Relaxed structures: amorphous Ge47Si20S26Te7

A learned potential made each cell by melting and quenching, and DFT then relaxed it at 0 K.

A cell of the glass, with its volume free (47 Ge, 26 S, 20 Si and 7 Te atoms), relaxed in r2SCAN+rVV10:
100
Lattice="13.3374 0 0 0 13.3374 0 0 0 13.3374" pbc="T T T"
S 13.261 12.95 0.026
Te 6.259 0.268 0.172
S 12.141 7.555 0.25
Si 2.065 12.958 0.185
S 1.684 5.456 0.276
Ge 1.866 9.34 0.827
Si 5.062 6.983 0.952
Ge 8.909 0.691 1.119
S 5.129 4.849 1.226
Ge 11.62 10.691 1.812
Ge 9.328 4.915 1.944
Si 8.685 8.293 1.871
Si 5.713 10.131 1.897
S 1.983 13.272 2.294
S 7.765 10.147 2.431
Ge 12.546 3.172 2.46
Si 10.427 12.681 2.596
Te 8.048 2.639 2.745
S 4.901 8.28 2.677
S 10.545 8.791 2.7
S 7.916 6.539 2.801
Si 4.344 4.396 3.147
S 4.297 2.268 3.206
S 5.07 11.742 3.183
Ge 11.236 5.102 3.432
Ge 1.977 9.573 3.37
Ge 11.987 0.939 3.532
Si 2.958 11.808 3.535
S 2.465 5.304 3.632
Ge 1.065 3.482 4.034
Te 12.936 10.389 4.16
S 5.768 5.059 4.559
Ge 9.824 1.629 4.753
Si 2.861 2.133 4.802
Ge 11.526 7.425 4.771
Ge 10.292 12.371 5.059
Ge 10.702 3.81 5.442
Ge 2.327 13.172 5.444
Si 2.092 8.351 5.547
Te 7.453 11.954 5.648
Ge 13.069 12.885 5.562
Si 4.261 5.235 6.037
Ge 13.129 4.206 6.11
S 3.899 7.385 6.078
S 7.687 7.899 6.202
S 3.281 3.381 6.542
Si 9.667 7.057 6.607
S 6.484 2.029 6.661
Te 0.236 6.887 6.659
Ge 8.435 0.821 6.819
Ge 9.395 4.734 7.251
Si 2.205 9.945 7.298
Ge 3.449 12.077 7.314
Te 13.211 10.748 7.714
Ge 5.866 11.623 7.743
Te 12.277 1.232 7.844
Ge 7.213 3.735 7.904
Ge 5.507 5.453 8.01
Si 6.699 7.521 8.084
Ge 13.136 3.682 8.533
Si 9.998 7.784 8.803
Ge 5.588 9.458 8.925
Ge 9.725 12.407 8.882
Ge 10.83 4.409 9.226
Ge 3.223 9.037 9.33
Si 2.577 12.763 9.5
Ge 7.265 12.4 9.625
S 3.246 2.898 9.722
S 8.093 7.161 9.66
Ge 10.554 9.961 9.709
Ge 0.589 0.766 9.82
S 11.226 6.542 9.977
Ge 4.342 5.003 10.109
Ge 7.23 3.051 10.298
S 0.721 6.757 10.531
Ge 1.009 3.109 10.745
Ge 13.003 10.228 10.739
Si 2.126 10.692 10.661
Si 3.827 1.031 10.766
Ge 2.945 7.039 10.794
Ge 6.252 0.878 10.888
Ge 6.791 10.362 10.897
Ge 9.453 3.446 11.158
Ge 12.632 12.591 11.183
Ge 10.261 13.009 11.268
S 6.042 4.557 11.481
Si 9.027 9.736 11.556
S 11.904 4.662 12.467
Si 0.045 6.224 12.513
S 2.96 1.432 12.728
Ge 10.339 1.695 12.676
S 6.34 7.679 12.749
Ge 9.569 5.323 12.788
Si 3.039 10.971 12.81
Ge 8.709 7.761 12.911
S 9.585 11.374 12.858
Ge 5.499 10.995 12.956
Ge 12.763 2.507 13.298
Ge 2.943 7.32 13.251
Ge 12.923 9.673 13.253

A cell of the glass, with its volume free (47 Ge, 26 S, 20 Si and 7 Te atoms), relaxed in r2SCAN+rVV10:
100
Lattice="13.3333 0 0 0 13.3333 0 0 0 13.3333" pbc="T T T"
Si 5.775 10.742 0.04
S 4.408 9.131 0.107
Si 10.232 2.368 0.389
S 10.166 4.511 0.446
Ge 0.833 0.548 0.505
Te 5.809 5.05 0.474
Ge 0.242 4.188 1.077
Si 8.877 12.84 1.083
S 8.463 1.628 1.328
Ge 12.361 1.995 1.437
Ge 10.824 10.275 1.393
S 8.879 7.283 1.527
Te 0.188 10.129 1.731
Ge 3.672 1.987 1.904
Ge 6.887 11.794 1.918
S 2.288 3.799 2.233
Ge 6.885 6.575 2.251
Ge 3.608 9.182 2.264
Te 0.102 6.507 2.472
S 10.416 12.333 2.451
Ge 2.105 0.114 2.562
Ge 2.859 6.9 2.955
Ge 9.82 8.664 3.069
Ge 5.764 8.545 3.305
Ge 5.542 2.545 3.431
Ge 7.739 9.993 3.383
Ge 2.597 11.186 3.485
S 12.01 1.569 3.602
Ge 6.05 0.05 3.677
Ge 6.778 4.726 3.917
Si 0.685 1.224 4.224
Te 9.17 3.894 4.442
Ge 1.639 3.377 4.473
Ge 13.156 5.184 4.931
Ge 10.736 7.212 4.921
S 12.748 10.036 4.973
Ge 4.338 12.167 5.097
Te 8.283 0.061 5.196
Ge 2.601 8.07 5.225
Ge 3.934 2.844 5.268
Ge 5.043 8.013 5.6
Ge 1.614 10.348 5.729
Ge 8.05 10.794 5.697
S 0.517 0.115 6.095
Ge 6.248 5.884 6.13
Ge 8.906 5.954 6.055
Ge 1.804 6.021 6.244
Ge 5.689 10.324 6.178
Si 11.643 8.912 6.411
Ge 4.11 0.838 6.647
Ge 4.062 4.846 6.667
S 11.459 2.515 7.032
Ge 6.57 0.665 7.135
Si 9.842 10.192 7.212
S 7.494 2.699 7.484
Si 13.266 1.499 7.622
S 1.414 3.035 7.843
S 10.228 5.705 7.97
Te 10.41 12.501 8.106
Ge 12.926 8.434 8.426
Ge 0.802 6.304 8.492
Ge 1.005 10.508 8.621
Si 3.192 1.996 8.664
Si 10.957 3.827 8.654
S 7.118 8.253 8.679
S 4.716 11.536 8.95
Si 4.002 4.226 8.99
S 3.777 7.772 9.03
Si 8.899 9.268 9.158
Ge 6.713 12.67 9.274
Si 7.195 2.836 9.56
Si 12.352 11.665 9.56
Si 13.32 0.408 9.714
S 6.03 4.66 9.783
Ge 12.883 4.698 9.849
Si 2.753 6.105 9.838
Ge 11.006 8.198 9.985
Si 2.248 0.679 10.349
Ge 9.386 3.185 10.331
Ge 5.507 8.608 10.418
S 6.229 1.221 10.55
Ge 8.268 11.172 10.616
Ge 3.497 12.004 10.811
S 12.422 1.686 11.238
S 11.575 6.169 11.175
Te 1.762 10.112 11.319
S 8.442 6.713 11.483
Si 10.313 1.419 11.587
Ge 6.186 6.359 11.616
Si 11.573 11.212 11.73
Si 9.726 5.081 11.753
Ge 1.02 4.183 11.943
S 2.425 5.999 11.963
S 11.302 9.128 12.032
Ge 9.637 12.535 12.116
Si 2.094 1.968 12.284
S 7.486 9.894 12.396
S 4.841 12.47 12.566
S 4.068 2.276 13.017
Ge 0.228 11.628 12.979

A cell of the glass, with its volume free (47 Ge, 26 S, 20 Si and 7 Te atoms), relaxed in r2SCAN+rVV10:
100
Lattice="13.5311 0 0 0 13.5311 0 0 0 13.5311" pbc="T T T"
S 5.238 6.624 0.24
Ge 4.002 3.02 0.525
S 1.589 10.307 0.509
Si 6.921 5.417 0.691
Si 6.336 3.145 0.936
Ge 11.062 4.194 1.025
Ge 1.603 6.381 0.985
Te 11.802 8.308 1.049
Ge 3.743 5.374 1.387
S 3.45 13.018 1.407
Te 8.945 0.67 1.585
Si 0.569 2.034 1.712
Ge 0.892 8.625 1.725
S 6.334 11.361 1.802
Si 2.834 1.445 1.971
S 8.106 6.033 2.356
Si 11.702 6.039 2.448
Si 5.303 13.1 2.49
Ge 10.554 2.47 2.713
S 11.63 12.362 2.698
Ge 6.726 1.626 2.809
Ge 12.423 0.905 2.999
Ge 0.474 5.601 3.042
S 0.583 3.376 3.447
S 3.938 9.426 3.46
Ge 4.432 5.613 3.772
Ge 6.817 4.907 3.923
S 8.152 8.948 3.973
S 1.292 11.662 4
Ge 1.681 9.375 4.076
Si 3.318 1.502 4.312
Te 11.839 9.309 4.333
Si 12.746 11.617 4.341
Ge 10.609 5.855 4.621
Ge 9.905 3.492 4.895
Ge 4.269 7.817 4.944
Te 4.661 12.936 4.925
Ge 7.537 2.584 5.104
Ge 3.904 3.675 5.205
Si 8.876 7.392 5.177
Ge 12.861 1.015 5.448
Ge 0.89 5.996 5.553
Te 8.423 0.173 5.974
S 7.322 6.123 5.97
Ge 7.865 10.111 6.021
Ge 1.688 1.367 6.076
S 12.325 12.479 6.216
Ge 2.232 7.868 6.347
Ge 12.193 6.431 6.476
Ge 6.141 8.228 6.546
Ge 11.312 2.479 6.669
Ge 1.851 3.902 6.736
Si 11.576 8.689 6.716
Ge 5.524 2.651 6.768
S 9.428 8.418 7.094
S 4.494 10.482 7.677
Si 2.712 0.2 7.945
Ge 13.129 3.59 7.917
Ge 10.138 0.63 7.966
Ge 5.13 0.476 8.078
Ge 1.009 9.279 8.058
S 12.293 9.784 8.35
Ge 2.472 11.305 8.269
Ge 3.395 7.088 8.535
Ge 3.208 4.67 8.749
S 5.477 3.902 8.83
Ge 12.391 5.712 8.85
Te 5.893 7.54 9.037
S 7.663 11.386 9.139
Ge 5.395 11.782 9.397
S 10.263 5.217 9.472
S 8.834 2.159 9.594
S 13.372 12.747 9.589
Si 1.484 0.568 9.871
Ge 0.408 2.607 9.924
Ge 5.366 1.882 10.149
Ge 1.885 8.165 10.136
S 10.452 12.125 10.367
Si 10.226 3.437 10.664
Ge 2.348 10.559 10.768
Ge 2.157 3.997 10.866
Ge 13.358 6.966 10.867
Si 8.382 12.377 10.881
Si 12.062 13.26 11.23
Si 7.427 1.021 11.27
Ge 12.094 2.141 11.418
Ge 11.823 8.804 11.739
S 2.443 0.405 11.795
Si 3.559 2.291 11.758
Te 4.759 9.996 11.864
Ge 0.262 10.49 12.229
Ge 0.724 5.244 12.459
S 8.115 5.709 12.467
S 8.212 11.155 12.641
S 5.774 0.108 12.691
Si 9.428 4.057 12.782
S 12.86 12.487 13
Si 8.059 2.208 13.2
Si 6.211 11.661 13.193
Ge 13.018 3.272 13.41

A cell of the glass, with its volume free (47 Ge, 26 S, 20 Si and 7 Te atoms), relaxed in r2SCAN+rVV10:
100
Lattice="13.5739 0 0 0 13.5739 0 0 0 13.5739" pbc="T T T"
Ge 4.918 3.928 0.025
Ge 9.025 8.032 -0.001
Te 11.354 10.497 0.026
Ge 11.112 4.519 0.129
S 4.891 12.507 0.052
Si 4.442 8.401 0.281
S 1.222 12.879 0.409
Ge 7.93 5.774 0.484
S 3.715 1.996 0.633
Ge 7.236 3.305 0.911
Si 11.553 0.328 1.374
S 3.114 9.65 1.352
S 5.683 7.094 1.487
Ge 12.997 12.072 1.466
S 13.518 7.601 1.637
S 9.51 13.334 1.658
Si 11.95 8.979 2.014
Ge 4.707 5.076 2.208
Ge 10.053 7.668 2.213
S 2.516 5.498 2.257
Ge 10.775 5.313 2.518
Ge 6.672 10.505 2.56
S 12.246 1.678 2.843
Ge 7.785 2.839 3.25
Ge 8.204 8.677 3.422
Ge 12.904 10.635 3.403
Ge 3.067 9.001 3.544
S 12.758 4.807 3.577
Ge 9.036 0.706 3.699
Si 13.514 6.766 3.658
Si 2.256 6.762 3.933
S 2.003 12.588 4.042
Ge 9.102 4.712 4.198
Ge 5.012 10.153 4.443
Si 1.458 10.568 4.394
Ge 4.257 12.616 4.549
Ge 5.505 5.296 4.598
Te 7.503 12.292 4.617
Ge 11.3 0.72 4.74
Ge 7.631 6.657 4.736
Ge 9.357 10.378 4.918
Te 5.922 2.683 5.129
S 12.433 7.85 5.149
Ge 11.479 11.763 5.061
Ge 3.425 5.802 5.795
Te 2.329 3.483 6.274
Ge 9.734 3.989 6.435
Ge 11.646 2.454 6.558
Ge 5.52 9.126 6.654
Ge 1.007 10.332 6.726
Si 7.587 7.806 6.883
Ge 7.965 2.311 6.978
Ge 13.351 6.649 6.966
S 4.051 12.652 7.048
Ge 13.521 4.089 7.224
S 8.943 9.645 7.155
Si 12.291 10.982 7.19
Ge 8.885 13.533 7.305
Si 3.813 7.545 7.4
S 0.725 0.297 7.471
Si 1.574 8.225 7.673
Si 2.047 12.221 7.779
Si 10.894 9.341 8.228
Ge 5.361 11.095 8.251
Ge 10.784 1.153 8.531
Ge 11.532 7.029 8.55
Ge 9.739 5.268 8.585
S 7.712 6.653 8.588
Ge 12.549 12.903 8.665
S 6.85 3.101 8.795
Ge 7.008 12.9 8.896
S 3.746 1.776 9.254
S 4.374 6.782 9.335
Si 5.83 1.403 9.556
Ge 13.182 3.946 9.744
S 1.39 8.491 9.797
Ge 10.922 3.133 10.014
Si 2.278 11.961 10.081
S 10.446 10.093 10.16
Si 4.123 10.565 10.313
Si 3.428 8.29 10.503
Ge 13.528 11.837 10.705
Si 2.925 0.527 10.801
Ge 12.401 6.87 10.852
Te 7.819 11.917 11.174
S 1.148 1.603 11.346
Ge 12.46 9.586 11.26
Ge 0.81 5.432 11.373
Te 8.235 5.145 11.459
S 6.078 1.789 11.686
Si 5.561 11.217 12.045
Ge 9.725 3.022 12.229
Si 0.094 0.011 12.319
Ge 10.474 6.45 12.33
S 3.208 7.377 12.432
Si 4.388 0.767 12.645
S 11.708 0.793 12.852
S 6.131 9.343 12.929
Ge 8.083 1.273 13.17
Te 0.045 4.076 13.538

A cell of the glass, with its volume free (47 Ge, 26 S, 20 Si and 7 Te atoms), relaxed in r2SCAN+rVV10:
100
Lattice="13.3314 0 0 0 13.3314 0 0 0 13.3314" pbc="T T T"
S 12.009 1.322 0.076
Si 1.413 4.06 0.285
S 5.094 9.503 0.343
Ge 8.336 1.294 0.373
Ge 11.157 3.466 0.497
Si 2.769 5.958 0.672
Ge 2.421 1.939 0.799
S 4.816 5.44 0.889
Ge 5.212 12.952 1.118
Ge 4.841 2.023 1.243
Ge 0.575 8.725 1.446
Ge 1.673 10.93 1.485
Te 7.702 12.384 1.487
Ge 7.742 6.851 1.568
Si 4.089 10.909 1.612
Si 12.958 4.403 1.741
Si 10.744 9.096 1.924
Si 9.509 2.659 1.975
S 10.921 11.246 1.958
S 8.71 8.78 2.36
Si 2.065 7.187 2.531
Ge 8.501 4.691 2.837
Ge 5.609 6.544 2.778
Ge 1.665 1.389 3.111
S 12.339 8.434 3.282
Ge 1.027 12.369 3.331
Ge 0.084 6.118 3.416
Ge 13.121 2.83 3.52
Ge 10.987 1.612 3.603
Ge 5.249 2.509 3.65
Ge 11.892 12.471 3.749
Si 3.903 7.83 3.834
Ge 4.273 10.202 3.892
Si 6.371 4.587 3.999
S 9.91 5.823 4.232
S 6.882 1.254 4.571
S 6.358 10.94 4.769
Ge 3.277 1.831 4.976
Si 2.487 11.388 5.025
Ge 13.135 4.48 5.335
S 6.972 7.793 5.466
S 10.16 2.439 5.587
Si 10.792 4.47 5.64
Ge 10.149 9.025 5.657
Ge 11.166 11.299 5.758
Te 3.441 6.69 6.035
S 6.688 4.521 6.131
Ge 6.091 13.106 6.103
S 1.285 10.006 6.166
Te 9.086 12.857 6.186
Ge 3.624 13.084 6.259
S 0.548 0.405 6.482
Si 6.688 9.659 6.516
Si 5.903 6.424 6.707
S 11.891 7.865 6.742
Te 3.252 3.47 7.191
Si 12.326 12.565 7.42
Ge 0.621 4.011 7.679
S 10.38 4.771 7.714
S 4.897 9.63 7.69
Ge 8.777 9.781 7.681
Si 0.154 1.653 8.233
Si 1.485 10.657 8.21
Si 10.955 6.78 8.28
S 11.515 0.861 8.555
Ge 3.032 12.469 8.604
Ge 0.981 6.369 8.667
Ge 8.858 12.008 8.674
Ge 6.642 13.06 8.768
Ge 6.843 6.559 8.965
S 12.901 11.179 8.972
Ge 8.962 7.843 9.126
Si 5.081 11.244 9.175
S 2.023 8.929 9.367
Te 7.35 4.092 9.484
Ge 3.729 2.433 9.725
Ge 1.823 0.945 9.889
S 12.33 6.625 9.884
S 10.295 2.567 10.595
Ge 5.72 1.225 10.68
S 3.861 4.469 10.729
Si 1.906 5.402 10.728
Ge 10.148 11.939 10.851
Te 5.454 7.595 10.959
Ge 2.357 9.776 11.442
Ge 9.033 8.537 11.519
Ge 4.705 10.52 11.497
S 0.559 3.996 11.632
Ge 10.392 4.549 11.747
S 8.338 10.705 11.715
Ge 7.903 4.61 11.987
Ge 10.169 0.898 12.076
Ge 4.528 12.881 12.097
Ge 2.136 0.237 12.239
S 2.088 7.077 12.227
Si 7.429 6.955 12.473
Ge 11.706 11.213 12.646
Ge 0.875 11.47 12.564
Ge 6.497 2.604 12.717
Te 11.458 8.424 12.786

A cell of the glass, with its volume free (47 Ge, 26 S, 20 Si and 7 Te atoms), relaxed in r2SCAN+rVV10:
100
Lattice="13.413 0 0 0 13.413 0 0 0 13.413" pbc="T T T"
Si 10.755 9.208 0.237
Ge 0.42 4.327 0.437
Si 6.546 10.215 0.372
Ge 10.429 12.743 0.508
Ge 8.833 3.955 0.644
Ge 6.657 2.862 0.676
Te 3.068 1.428 0.792
Te 1.144 7.949 0.851
Ge 5.133 4.71 1.056
S 5.589 12.015 1.218
Ge 4.986 8.616 1.262
Ge 8.655 9.61 1.286
Si 9.891 5.941 1.364
Ge 11.55 1.147 1.667
S 0.767 11.526 2.006
Si 6.09 6.685 2.16
S 11.669 8.867 2.22
Si 8.366 7.474 2.336
Ge 9.561 2.452 2.466
Ge 9.363 11.641 2.514
Ge 3.753 3.38 2.612
Ge 7.216 1.706 2.758
Ge 1.306 3.76 2.891
Te 11.655 5.17 2.9
Ge 7.175 12.711 2.91
Si 12.766 10.435 3.198
Te 3.931 9.869 3.499
S 2.562 0.04 3.881
Ge 12.394 0.866 3.955
S 1.439 5.791 4.129
S 5.319 6.248 4.17
Ge 11.325 12.056 4.243
Ge 5.36 2.21 4.273
S 8.764 7.976 4.349
Ge 1.238 1.787 4.571
S 0.4 9.147 4.596
Ge 10.468 2.311 4.713
Ge 5.579 11.777 4.661
Ge 7.925 5.924 5.033
Ge 4.536 8.066 5.32
Ge 4.124 0.332 5.544
S 8.954 0.919 5.92
S 6.335 3.42 6.031
S 9.96 4.069 6.087
Si 1.85 5.365 6.132
S 6.996 10.719 6.133
Si 8.282 2.801 6.61
S 3.348 3.888 6.634
Si 13.029 9.462 6.568
Ge 11.729 11.51 6.666
Si 6.249 8.85 6.82
Ge 2.813 7.418 7.011
S 0.984 1.153 7.18
S 7.68 7.152 7.173
S 2.691 11.249 7.213
S 0.268 4.499 7.314
S 11.748 7.918 7.399
S 9.781 10.742 7.504
Si 1.601 9.436 7.81
Si 1.779 3.078 7.851
Si 1.691 12.819 8.328
Si 10.765 9.328 8.731
Ge 6.625 5.691 8.814
S 5.435 9.097 8.775
Ge 12.814 12.367 8.777
Te 5.627 13.383 8.829
S 11.61 2.568 8.879
Ge 7.981 3.454 8.876
Ge 4.446 7.036 8.9
S 10.752 5.644 9.515
Si 11.779 0.735 9.95
S 9.14 8.677 9.947
Ge 3.244 0.226 9.952
Si 10.107 3.653 10
Ge 6.431 2.056 10.118
Ge 2.621 2.592 10.102
Te 9.436 13.125 10.067
S 4.722 3.645 10.18
Ge 0.879 6.633 10.224
Ge 1.041 9.167 10.156
Ge 12.325 10.425 10.18
Si 9.636 6.832 10.897
Ge 3.239 6.749 11.083
Te 7.258 6.171 11.426
S 13.066 0.857 11.65
S 6.442 10.809 11.734
Ge 2.473 10.482 11.779
Si 3.111 12.766 12.156
Si 9.155 0.716 12.345
Ge 10.125 2.94 12.291
Ge 4.03 4.772 12.275
Ge 6.81 1.196 12.358
Ge 2.18 3.246 12.477
Ge 13.298 6.358 12.497
Ge 11.757 11.044 12.545
Si 5.443 12.617 12.458
Ge 10.929 6.966 12.886
Ge 3.335 8.459 12.869
Ge 12.32 2.501 13.205
Ge 0.59 10.504 13.409
